Relaxed crystal structures

Mn2FeGaAl2 (P4/mmm), relaxed in r2SCAN:
{"group": "P4/mmm", "cell": {"a": 2.72, "c": 11.037}, "sites": [["Fe", "1a", 0, 0, 0], ["Mn", "2g", 0, 0, 0.3317], ["Al", "2h", 0.5, 0.5, 0.1634], ["Ga", "1d", 0.5, 0.5, 0.5]]}

Mn2FeGa2Al (P4/nmm), relaxed in r2SCAN:
{"group": "P4/nmm", "origin": 1, "cell": {"a": 3.847, "c": 11.068}, "sites": [["Mn", "2c", 0, 0.5, 0.0024], ["Mn", "2c", 0, 0.5, 0.3328], ["Fe", "2c", 0, 0.5, 0.6644], ["Ga", "4f", 0, 0, 0.1686], ["Al", "2b", 0, 0, 0.5]]}

Mn2FeGa2Al (Cmmm), relaxed in r2SCAN:
{"group": "Cmmm", "cell": {"a": 3.817, "b": 11.574, "c": 3.696}, "sites": [["Fe", "2a", 0, 0, 0], ["Mn", "4i", 0, 0.337, 0], ["Al", "2c", 0.5, 0, 0.5], ["Ga", "4j", 0, 0.1653, 0.5]]}

Mn2FeGa2Al (Pmm2), relaxed in r2SCAN:
{"group": "Pmm2", "cell": {"a": 2.728, "b": 3.674, "c": 8.158}, "sites": [["Fe", "1a", 0, 0, 0], ["Mn", "1a", 0, 0, 0.3287], ["Mn", "1a", 0, 0, 0.6698], ["Al", "1d", 0.5, 0.5, 0.161], ["Ga", "1d", 0.5, 0.5, 0.4968], ["Ga", "1d", 0.5, 0.5, 0.8368]]}

Mn2FeGaAl2 (Pmmm), relaxed in r2SCAN:
{"group": "Pmmm", "cell": {"a": 2.729, "b": 3.655, "c": 8.169}, "sites": [["Fe", "1a", 0, 0, 0], ["Mn", "2q", 0, 0, 0.3303], ["Al", "2t", 0.5, 0.5, 0.1625], ["Ga", "1h", 0.5, 0.5, 0.5]]}

Mn2FeGaAl2 (Amm2), relaxed in r2SCAN:
{"group": "Amm2", "cell": {"a": 3.679, "b": 3.83, "c": 11.552}, "sites": [["Fe", "2a", 0, 0, 0], ["Mn", "2a", 0, 0, 0.3357], ["Mn", "2a", 0, 0, 0.6619], ["Al", "2b", 0.5, 0, 0.4988], ["Al", "2b", 0.5, 0, 0.1646], ["Ga", "2b", 0.5, 0, 0.832]]}

Mn2FeGaAl2 (C2/m), relaxed in r2SCAN:
{"group": "C2/m", "cell": {"a": 8.331, "b": 3.842, "c": 5.339, "beta": 106.98}, "sites": [["Mn", "4i", 0.3396, 0, 0.6719], ["Fe", "2a", 0, 0, 0], ["Ga", "2c", 0, 0, 0.5], ["Al", "4i", 0.3313, 0, 0.1644]]}
